Relaxed structures from a DFT study of interstitial Na at the I2 stacking fault on (0001) in GaN (P63mc)

They can include metastable forms and reference structures, such as a clean host or a free molecule. Learned potentials proposed many of the starting structures, and made any amorphous part.

A guest at one site (Ga120N120Na, charge +1), relaxed in r2SCAN:
241
Lattice="9.551 -5.5143 0 0 11.0286 0 -1.5918 -0.9191 25.9299" pbc="T T T"
N 4.774 -2.76 1.937
N 7.963 -2.757 1.937
N 0.002 0.003 1.937
N 3.184 0 1.945
N 6.366 0.003 1.937
N 1.594 2.758 1.95
N 4.774 2.758 1.95
N 7.956 2.757 1.937
N 0.001 5.514 1.945
N 3.184 5.513 1.95
N 6.368 5.514 1.945
N 1.594 8.269 1.937
Ga 6.37 -3.671 2.562
Ga 1.589 -0.923 2.562
Ga 4.78 -0.923 2.562
Ga 7.954 -0.92 2.562
Ga 0.001 1.839 2.574
Ga 3.184 1.838 2.578
Ga 6.368 1.839 2.574
Ga 1.592 4.596 2.578
Ga 4.777 4.596 2.578
Ga 7.965 4.595 2.562
Ga -0.001 7.358 2.562
Ga 3.184 7.352 2.574
N 6.375 -3.664 4.519
N 1.585 -0.931 4.519
N 4.783 -0.931 4.519
N 7.946 -0.919 4.519
N 0.003 1.84 4.535
N 3.184 1.83 4.548
N 6.366 1.84 4.535
N 1.585 4.6 4.548
N 4.784 4.6 4.548
N 7.974 4.595 4.519
N 3.184 7.35 4.535
N -0.006 7.365 4.519
Ga 3.184 -0.034 5.118
Ga -0.029 5.531 5.118
Ga 6.397 5.531 5.118
Ga 4.78 -2.764 5.161
Ga 7.964 -2.75 5.161
Ga 0.009 0 5.161
Ga 6.36 0 5.161
Ga 1.59 2.756 5.169
Ga 4.778 2.756 5.169
Ga 7.955 2.764 5.161
Ga 3.184 5.516 5.169
Ga 1.588 8.264 5.161
N 4.784 -2.783 7.122
N 7.978 -2.736 7.122
N 3.184 -0.113 7.077
N 0.028 0.006 7.122
N 6.34 0.006 7.122
N 1.61 2.768 7.144
N 4.757 2.768 7.144
N 7.941 2.778 7.122
N 3.184 5.493 7.144
N -0.098 5.571 7.077
N 6.466 5.571 7.077
N 1.584 8.245 7.122
Ga 3.184 1.649 7.67
Ga 1.428 4.69 7.67
Ga 4.94 4.69 7.67
Ga 6.396 -3.644 7.771
Ga 1.579 -0.96 7.771
Ga 4.789 -0.96 7.771
Ga 7.918 -0.91 7.771
Ga 0.007 1.842 7.77
Ga 6.361 1.842 7.77
Ga 8.002 4.604 7.771
Ga 3.184 7.344 7.77
Ga -0.028 7.384 7.771
Na 3.184 3.676 8.702
N 6.37 -3.673 9.719
N 1.591 -0.923 9.719
N 4.777 -0.923 9.719
N 7.955 -0.919 9.719
N -0.019 1.827 9.724
N 3.184 1.802 9.716
N 6.387 1.827 9.723
N 1.561 4.614 9.716
N 4.807 4.614 9.716
N 7.963 4.596 9.719
N -0.002 7.356 9.719
N 3.184 7.375 9.724
Ga 4.783 -2.752 10.373
Ga 7.952 -2.753 10.373
Ga 0 -0.009 10.373
Ga 3.184 -0.02 10.381
Ga 6.368 -0.009 10.373
Ga 1.532 2.722 10.421
Ga 4.836 2.722 10.42
Ga 7.967 2.761 10.373
Ga -0.018 5.525 10.381
Ga 6.385 5.525 10.381
Ga 3.184 5.584 10.421
Ga 1.584 8.276 10.373
N 4.777 -2.759 12.32
N 7.96 -2.755 12.32
N 0.002 -0.001 12.32
N 3.184 -0.006 12.326
N 6.366 -0.001 12.32
N 1.588 2.755 12.34
N 4.78 2.755 12.34
N 7.959 2.759 12.32
N -0.005 5.517 12.326
N 3.184 5.519 12.34
N 6.373 5.517 12.326
N 1.59 8.27 12.32
Ga 7.965 -4.592 12.974
Ga 3.184 -1.844 12.974
Ga 6.368 -1.838 12.973
Ga 1.593 0.908 12.982
Ga 4.775 0.908 12.982
Ga 7.954 0.922 12.974
Ga -0.009 3.682 12.982
Ga 3.184 3.676 12.978
Ga 6.377 3.682 12.982
Ga 1.582 6.438 12.982
Ga 4.786 6.438 12.982
Ga 0 9.19 12.973
N 7.961 -4.594 14.919
N 3.184 -1.84 14.919
N 6.368 -1.838 14.918
N 1.592 0.917 14.923
N 4.775 0.917 14.923
N 7.957 0.92 14.919
N -0.001 3.677 14.923
N 3.184 3.676 14.919
N 6.369 3.677 14.923
N 1.59 6.434 14.923
N 4.777 6.434 14.923
N 0 9.19 14.918
Ga 6.37 -3.675 15.57
Ga 1.592 -0.922 15.57
Ga 4.775 -0.922 15.57
Ga 7.957 -0.917 15.57
Ga 0.001 1.838 15.57
Ga 3.184 1.837 15.57
Ga 6.367 1.838 15.57
Ga 1.592 4.596 15.57
Ga 4.776 4.596 15.57
Ga 7.961 4.597 15.57
Ga -0.002 7.353 15.57
Ga 3.184 7.352 15.57
N 6.368 -3.676 17.514
N 1.592 -0.92 17.514
N 4.776 -0.92 17.514
N 7.959 -0.919 17.514
N 0.001 1.838 17.514
N 3.184 1.838 17.514
N 6.367 1.838 17.514
N 1.592 4.595 17.514
N 4.776 4.595 17.514
N 7.96 4.596 17.514
N 0 7.353 17.514
N 3.184 7.352 17.514
Ga 7.96 -4.595 18.158
Ga 3.184 -1.839 18.158
Ga 6.368 -1.838 18.158
Ga 1.592 0.919 18.157
Ga 4.776 0.919 18.157
Ga 7.959 0.919 18.158
Ga 0 3.676 18.157
Ga 3.184 3.676 18.158
Ga 6.368 3.677 18.157
Ga 1.592 6.433 18.157
Ga 4.776 6.434 18.157
Ga 0 9.191 18.157
N 7.96 -4.595 20.105
N 3.184 -1.838 20.105
N 6.368 -1.838 20.105
N 1.592 0.919 20.104
N 4.776 0.919 20.105
N 7.959 0.919 20.105
N 0 3.676 20.104
N 3.184 3.676 20.105
N 6.368 3.677 20.105
N 1.592 6.433 20.105
N 4.776 6.433 20.105
N 0 9.191 20.105
Ga 6.368 -3.676 20.744
Ga 1.592 -0.919 20.744
Ga 4.776 -0.919 20.744
Ga 7.96 -0.919 20.744
Ga 0.001 1.839 20.744
Ga 3.184 1.838 20.744
Ga 6.368 1.838 20.744
Ga 1.592 4.595 20.744
Ga 4.776 4.595 20.744
Ga 7.96 4.595 20.744
Ga 0 7.352 20.744
Ga 3.184 7.352 20.744
N 6.368 -3.676 22.695
N 1.592 -0.918 22.695
N 4.776 -0.919 22.695
N 7.96 -0.919 22.695
N 0.001 1.839 22.695
N 3.183 1.839 22.695
N 6.367 1.838 22.694
N 1.592 4.595 22.695
N 4.775 4.595 22.695
N 7.96 4.596 22.695
N 0.001 7.352 22.695
N 3.184 7.352 22.694
Ga 7.961 -4.594 23.329
Ga 3.184 -1.838 23.329
Ga 6.368 -1.837 23.329
Ga 1.592 0.92 23.332
Ga 4.775 0.92 23.329
Ga 7.959 0.919 23.329
Ga 0.001 3.676 23.332
Ga 3.184 3.676 23.332
Ga 6.368 3.677 23.329
Ga 1.592 6.432 23.329
Ga 4.776 6.433 23.329
Ga 0.001 9.191 23.329
N 7.962 -4.594 25.282
N 3.183 -1.838 25.283
N 6.368 -1.837 25.283
N 1.592 0.92 25.287
N 4.774 0.921 25.282
N 7.959 0.919 25.283
N 0.001 3.676 25.287
N 3.184 3.676 25.287
N 6.368 3.677 25.283
N 1.592 6.431 25.282
N 4.777 6.433 25.283
N 0.001 9.191 25.283
Ga 6.369 -3.676 25.911
Ga -1.591 -0.917 25.911
Ga 1.592 -0.918 25.916
Ga 4.775 -0.917 25.911
Ga 0.001 1.839 25.92
Ga 3.183 1.839 25.92
Ga 6.366 1.838 25.911
Ga -1.591 4.595 25.916
Ga 1.592 4.595 25.92
Ga 4.775 4.595 25.916
Ga 0.001 7.351 25.911
Ga 3.183 7.351 25.911

A guest at one site (Ga120N120Na, charge +1), relaxed in r2SCAN:
241
Lattice="9.551 -5.5143 0 0 11.0286 0 -1.5918 -0.9191 25.9299" pbc="T T T"
Ga 4.776 -2.757 0.002
Ga 7.96 -2.757 0.002
Ga 0.001 0 0.002
Ga 3.184 0 0.001
Ga 6.369 0 0.001
Ga 1.592 2.757 0.001
Ga 4.776 2.757 0.001
Ga 7.96 2.757 0.001
Ga 0.001 5.514 0.002
Ga 3.185 5.515 0.001
Ga 6.368 5.515 0.001
Ga 1.593 8.272 0.002
N 4.776 -2.757 1.952
N 7.961 -2.757 1.951
N 0.001 0 1.952
N 3.185 0 1.951
N 6.369 0 1.951
N 1.593 2.757 1.951
N 4.776 2.757 1.951
N 7.96 2.757 1.951
N 0.001 5.514 1.952
N 3.185 5.515 1.951
N 6.368 5.514 1.951
N 1.593 8.272 1.951
Ga 6.368 -3.676 2.584
Ga 1.593 -0.918 2.586
Ga 4.777 -0.918 2.585
Ga 7.96 -0.919 2.586
Ga 0.001 1.838 2.586
Ga 3.185 1.838 2.585
Ga 6.368 1.838 2.585
Ga 1.593 4.595 2.585
Ga 4.776 4.595 2.585
Ga 7.96 4.595 2.586
Ga 0.001 7.353 2.584
Ga 3.185 7.353 2.586
N 6.368 -3.676 4.536
N 1.592 -0.918 4.539
N 4.777 -0.918 4.539
N 7.961 -0.919 4.54
N 0.002 1.837 4.539
N 3.185 1.838 4.539
N 6.368 1.837 4.538
N 1.594 4.595 4.539
N 4.775 4.595 4.538
N 7.959 4.595 4.539
N 0.001 7.353 4.536
N 3.185 7.354 4.54
Ga 4.778 -2.756 5.167
Ga 7.96 -2.759 5.168
Ga 0 0 5.17
Ga 3.185 0.001 5.169
Ga 6.369 0 5.17
Ga 1.593 2.757 5.169
Ga 4.776 2.757 5.169
Ga 7.96 2.755 5.167
Ga 0.003 5.516 5.167
Ga 3.185 5.516 5.17
Ga 6.367 5.515 5.167
Ga 1.591 8.273 5.168
N 4.78 -2.754 7.123
N 7.961 -2.762 7.123
N -0.003 -0.002 7.128
N 3.185 0 7.126
N 6.372 -0.002 7.128
N 1.593 2.757 7.126
N 4.776 2.757 7.126
N 7.96 2.753 7.123
N 0.005 5.517 7.123
N 3.185 5.519 7.128
N 6.364 5.516 7.123
N 1.589 8.274 7.123
Ga 7.97 -0.925 7.744
Ga 7.95 4.59 7.744
Ga 3.185 7.364 7.744
Ga 6.368 -3.676 7.757
Ga 1.592 -0.918 7.751
Ga 4.777 -0.918 7.751
Ga 0.001 1.838 7.751
Ga 3.185 1.838 7.755
Ga 6.368 1.838 7.751
Ga 1.594 4.596 7.751
Ga 4.776 4.596 7.751
Ga 0.001 7.353 7.757
N 6.368 -3.676 9.719
N 1.588 -0.913 9.713
N 4.782 -0.913 9.713
N 7.986 -0.933 9.701
N 0.003 1.831 9.713
N 3.185 1.838 9.713
N 6.366 1.831 9.713
N 1.6 4.597 9.713
N 4.769 4.597 9.713
N 7.935 4.581 9.701
N 0.001 7.353 9.719
N 3.185 7.382 9.701
Ga 7.966 -2.766 10.346
Ga 4.781 -2.747 10.346
Ga -0.029 -0.017 10.293
Ga 3.185 0.001 10.338
Ga 6.399 -0.017 10.293
Ga 7.954 2.748 10.346
Ga 1.594 2.757 10.338
Ga 4.776 2.757 10.338
Ga 0.012 5.514 10.346
Ga 3.185 5.549 10.293
Ga 6.358 5.513 10.346
Ga 1.588 8.282 10.346
N 7.981 -2.78 12.308
N 4.786 -2.727 12.308
N -0.116 -0.067 12.259
N 6.485 -0.067 12.259
N 3.185 0.008 12.307
N 7.94 2.734 12.308
N 1.6 2.753 12.307
N 4.77 2.753 12.307
N 0.031 5.508 12.308
N 6.338 5.508 12.308
N 3.185 5.65 12.259
N 1.583 8.301 12.308
Ga 1.394 0.805 12.862
Ga 4.975 0.805 12.862
Ga 3.185 3.906 12.862
Ga 7.908 -4.604 12.96
Ga 6.402 -1.878 12.96
Ga 3.185 -1.829 12.959
Ga 8.012 0.91 12.96
Ga 0.008 3.672 12.959
Ga 6.361 3.672 12.959
Ga 1.575 6.483 12.96
Ga 4.795 6.483 12.96
Ga -0.033 9.15 12.96
Na 3.185 1.838 13.617
N 7.957 -4.599 14.909
N 3.185 -1.834 14.913
N 6.373 -1.839 14.909
N 1.594 0.92 14.908
N 4.775 0.92 14.908
N 7.964 0.916 14.909
N 0.004 3.675 14.913
N 3.185 3.675 14.908
N 6.365 3.675 14.913
N 1.594 6.438 14.909
N 4.775 6.438 14.909
N -0.004 9.19 14.909
Ga 6.368 -3.676 15.568
Ga 1.588 -0.922 15.564
Ga 4.781 -0.922 15.565
Ga 7.965 -0.922 15.565
Ga -0.004 1.836 15.564
Ga 6.373 1.836 15.565
Ga 1.592 4.601 15.565
Ga 4.777 4.601 15.564
Ga 7.955 4.593 15.565
Ga 0.001 7.353 15.568
Ga 3.185 7.358 15.565
Ga 3.185 1.838 15.813
N 6.368 -3.676 17.511
N 1.592 -0.917 17.514
N 4.777 -0.917 17.514
N 7.962 -0.92 17.511
N 0.003 1.837 17.514
N 6.367 1.837 17.514
N 1.595 4.595 17.514
N 4.774 4.595 17.514
N 7.959 4.595 17.511
N 0.001 7.353 17.511
N 3.185 7.354 17.511
N 3.185 1.838 17.658
Ga 7.957 -4.596 18.161
Ga 3.185 -1.838 18.164
Ga 6.371 -1.84 18.161
Ga 1.558 0.899 18.21
Ga 4.811 0.899 18.21
Ga 7.964 0.918 18.161
Ga 0.001 3.677 18.164
Ga 3.185 3.716 18.21
Ga 6.368 3.677 18.164
Ga 1.592 6.437 18.161
Ga 4.777 6.437 18.161
Ga -0.002 9.188 18.161
N 7.96 -4.595 20.106
N 3.185 -1.837 20.109
N 6.369 -1.838 20.106
N 1.585 0.915 20.137
N 4.784 0.915 20.137
N 7.961 0.919 20.106
N 0.002 3.676 20.109
N 3.185 3.685 20.137
N 6.368 3.676 20.109
N 1.593 6.434 20.106
N 4.777 6.434 20.106
N 0.001 9.19 20.106
Ga 6.368 -3.676 20.754
Ga 1.591 -0.927 20.766
Ga 4.778 -0.927 20.766
Ga 7.96 -0.918 20.754
Ga -0.007 1.841 20.766
Ga 3.185 1.838 20.764
Ga 6.376 1.841 20.766
Ga 1.586 4.601 20.766
Ga 4.783 4.601 20.766
Ga 7.961 4.596 20.754
Ga 0.001 7.353 20.754
Ga 3.185 7.352 20.754
N 6.368 -3.676 22.7
N 1.593 -0.922 22.708
N 4.777 -0.922 22.708
N 7.96 -0.918 22.7
N -0.001 1.84 22.708
N 3.185 1.838 22.707
N 6.371 1.84 22.708
N 1.59 4.597 22.708
N 4.779 4.597 22.708
N 7.961 4.596 22.7
N 0.001 7.353 22.7
N 3.185 7.352 22.7
Ga 7.958 -4.596 23.346
Ga 3.185 -1.84 23.348
Ga 6.37 -1.839 23.346
Ga 1.592 0.919 23.346
Ga 4.778 0.919 23.346
Ga 7.962 0.919 23.346
Ga -0.001 3.678 23.348
Ga 3.185 3.678 23.346
Ga 6.371 3.678 23.348
Ga 1.593 6.436 23.346
Ga 4.777 6.435 23.346
Ga 0 9.19 23.346
N 7.96 -4.596 25.293
N 3.185 -1.838 25.294
N 6.369 -1.838 25.293
N 1.592 0.919 25.293
N 4.777 0.919 25.293
N 7.961 0.919 25.293
N 0.001 3.677 25.294
N 3.185 3.677 25.293
N 6.369 3.677 25.294
N 1.593 6.435 25.293
N 4.777 6.435 25.293
N 0 9.19 25.293

A guest at one site (Ga120N120Na, charge +1), relaxed in r2SCAN:
241
Lattice="9.551 -5.5143 0 0 11.0286 0 -1.5918 -0.9191 25.9299" pbc="T T T"
Ga 4.776 -2.756 0.002
Ga 7.96 -2.757 0.003
Ga 0.001 0.001 0.002
Ga 3.184 0.001 0.002
Ga 6.368 0.001 0.002
Ga 1.592 2.758 0.002
Ga 4.776 2.758 0.003
Ga 7.96 2.758 0.003
Ga 0.001 5.515 0.002
Ga 3.184 5.515 0.002
Ga 6.368 5.515 0.003
Ga 1.592 8.273 0.003
N 4.776 -2.756 1.951
N 7.96 -2.756 1.951
N 0.001 0.001 1.951
N 3.184 0.001 1.95
N 6.368 0.001 1.951
N 1.592 2.758 1.95
N 4.776 2.758 1.951
N 7.96 2.758 1.951
N 0.001 5.515 1.951
N 3.184 5.515 1.951
N 6.368 5.515 1.951
N 1.592 8.273 1.951
Ga 6.368 -3.675 2.585
Ga 1.593 -0.918 2.586
Ga 4.776 -0.918 2.585
Ga 7.96 -0.918 2.585
Ga 0.001 1.839 2.586
Ga 3.184 1.839 2.585
Ga 6.368 1.839 2.585
Ga 1.592 4.596 2.585
Ga 4.776 4.596 2.585
Ga 7.96 4.596 2.586
Ga 0.001 7.353 2.585
Ga 3.184 7.353 2.585
N 6.368 -3.675 4.537
N 1.593 -0.918 4.539
N 4.776 -0.918 4.536
N 7.96 -0.918 4.536
N 0.001 1.84 4.539
N 3.184 1.839 4.537
N 6.367 1.839 4.537
N 1.592 4.597 4.536
N 4.776 4.596 4.537
N 7.959 4.596 4.539
N 0.001 7.354 4.537
N 3.185 7.353 4.536
Ga 4.776 -2.756 5.167
Ga 7.959 -2.755 5.168
Ga 0.001 0.001 5.168
Ga 3.186 0.001 5.168
Ga 6.368 0.001 5.167
Ga 1.593 2.759 5.168
Ga 4.776 2.758 5.167
Ga 7.959 2.757 5.168
Ga 0.001 5.516 5.167
Ga 3.184 5.515 5.167
Ga 6.366 5.516 5.168
Ga 1.593 8.271 5.168
N 4.778 -2.757 7.122
N 7.958 -2.753 7.123
N 0.001 0.001 7.125
N 3.188 0.001 7.123
N 6.368 0.001 7.121
N 1.594 2.761 7.123
N 4.775 2.757 7.121
N 7.958 2.755 7.123
N 0.001 5.517 7.122
N 3.184 5.515 7.121
N 6.364 5.515 7.123
N 1.594 8.269 7.123
Ga 1.596 -0.92 7.744
Ga 0.001 1.843 7.744
Ga 7.956 4.594 7.744
Ga 6.368 -3.675 7.752
Ga 4.78 -0.921 7.75
Ga 7.96 -0.913 7.75
Ga 3.185 1.839 7.752
Ga 6.364 1.837 7.75
Ga 1.592 4.601 7.75
Ga 4.772 4.593 7.75
Ga 0.001 7.353 7.752
Ga 3.189 7.351 7.75
N 6.371 -3.677 9.713
N 1.601 -0.923 9.701
N 4.785 -0.925 9.708
N 7.961 -0.907 9.708
N 0.001 1.848 9.701
N 3.181 1.837 9.713
N 6.358 1.835 9.708
N 1.591 4.607 9.708
N 4.768 4.589 9.708
N 7.952 4.591 9.701
N 3.194 7.349 9.708
N 0.001 7.357 9.713
Ga 4.781 -2.759 10.346
Ga 7.961 -2.742 10.32
Ga 0.001 0.001 10.295
Ga 3.196 -0.007 10.32
Ga 6.368 0.001 10.343
Ga 1.592 2.772 10.32
Ga 4.772 2.755 10.346
Ga 7.947 2.752 10.32
Ga 0.001 5.52 10.346
Ga 3.184 5.515 10.343
Ga 6.356 5.507 10.32
Ga 1.605 8.266 10.32
N 0.001 0.001 12.232
N 4.778 -2.757 12.31
N 7.95 -2.718 12.288
N 3.222 -0.01 12.288
N 6.368 0.001 12.304
N 7.932 2.731 12.288
N 1.602 2.796 12.288
N 4.775 2.757 12.31
N 0.001 5.517 12.31
N 3.184 5.515 12.304
N 6.33 5.504 12.288
N 1.621 8.245 12.288
Ga 7.851 -4.532 12.853
Ga 3.191 -1.841 12.949
Ga 1.701 0.982 12.853
Ga 0.001 3.685 12.949
Ga 6.361 3.673 12.949
Ga 0.001 9.066 12.853
Ga 6.353 -1.821 12.955
Ga 4.797 0.925 12.955
Ga 7.953 0.899 12.955
Ga 3.199 3.693 12.955
Ga 1.599 6.413 12.955
Ga 4.755 6.439 12.955
Na 0.001 0.001 14.253
N 7.905 -4.563 14.936
N 3.219 -1.857 14.908
N 6.369 -1.83 14.909
N 4.782 0.916 14.909
N 7.953 0.917 14.909
N 1.648 0.952 14.936
N 0.001 3.717 14.908
N 3.183 3.684 14.909
N 6.333 3.657 14.908
N 1.599 6.431 14.909
N 4.77 6.43 14.909
N 0.001 9.128 14.936
Ga 6.335 -3.656 15.576
Ga 4.793 -0.913 15.568
Ga 7.947 -0.906 15.568
Ga 6.363 1.822 15.568
Ga 3.217 1.858 15.576
Ga 1.605 4.608 15.568
Ga 4.759 4.601 15.568
Ga 0 7.315 15.576
Ga 3.189 7.336 15.568
Ga 1.7 -0.98 15.654
Ga 0 1.963 15.654
Ga 7.852 4.534 15.654
N 6.361 -3.671 17.522
N 4.777 -0.918 17.516
N 7.959 -0.918 17.516
N 3.191 1.843 17.522
N 6.368 1.838 17.515
N 1.593 4.597 17.515
N 4.775 4.596 17.515
N 0.001 7.345 17.522
N 3.184 7.352 17.515
N 1.604 -0.925 17.558
N 0.001 1.852 17.558
N 7.948 4.589 17.558
Ga 7.947 -4.587 18.179
Ga 3.205 -1.849 18.191
Ga 6.369 -1.834 18.171
Ga 1.605 0.927 18.179
Ga 4.778 0.918 18.171
Ga 7.957 0.919 18.171
Ga 0.001 3.701 18.191
Ga 3.183 3.68 18.171
Ga 6.347 3.665 18.191
Ga 1.595 6.433 18.171
Ga 4.774 6.432 18.171
Ga 0.001 9.177 18.179
N 7.958 -4.594 20.117
N 3.189 -1.84 20.124
N 6.369 -1.836 20.114
N 1.594 0.921 20.117
N 4.777 0.919 20.114
N 7.958 0.92 20.114
N 0.001 3.683 20.124
N 3.183 3.678 20.114
N 6.363 3.674 20.124
N 1.594 6.434 20.114
N 4.776 6.433 20.114
N 0.001 9.19 20.117
Ga 6.366 -3.674 20.762
Ga 1.594 -0.919 20.762
Ga 4.78 -0.917 20.766
Ga 7.957 -0.916 20.766
Ga 0.001 1.84 20.762
Ga 3.186 1.84 20.762
Ga 6.367 1.835 20.766
Ga 1.595 4.599 20.766
Ga 4.773 4.597 20.766
Ga 7.959 4.595 20.762
Ga 3.185 7.35 20.766
Ga 0.001 7.351 20.762
N 6.367 -3.675 22.705
N 1.593 -0.918 22.704
N 4.777 -0.918 22.707
N 7.959 -0.918 22.707
N 0.001 1.839 22.704
N 3.185 1.839 22.705
N 6.368 1.838 22.707
N 1.593 4.597 22.707
N 4.775 4.596 22.707
N 7.96 4.596 22.704
N 0.001 7.352 22.705
N 3.184 7.352 22.707
Ga 7.96 -4.594 23.347
Ga 3.184 -1.837 23.348
Ga 6.368 -1.838 23.35
Ga 1.593 0.92 23.347
Ga 4.776 0.92 23.35
Ga 7.96 0.92 23.35
Ga 0.001 3.677 23.348
Ga 3.184 3.677 23.35
Ga 6.368 3.677 23.348
Ga 1.592 6.434 23.35
Ga 4.776 6.434 23.35
Ga 0.001 9.191 23.347
N 7.96 -4.595 25.293
N 3.184 -1.837 25.293
N 6.368 -1.837 25.294
N 1.592 0.92 25.292
N 4.776 0.92 25.294
N 7.96 0.92 25.295
N 0.001 3.677 25.293
N 3.184 3.677 25.294
N 6.368 3.677 25.293
N 1.592 6.434 25.294
N 4.776 6.434 25.295
N 0 9.191 25.293
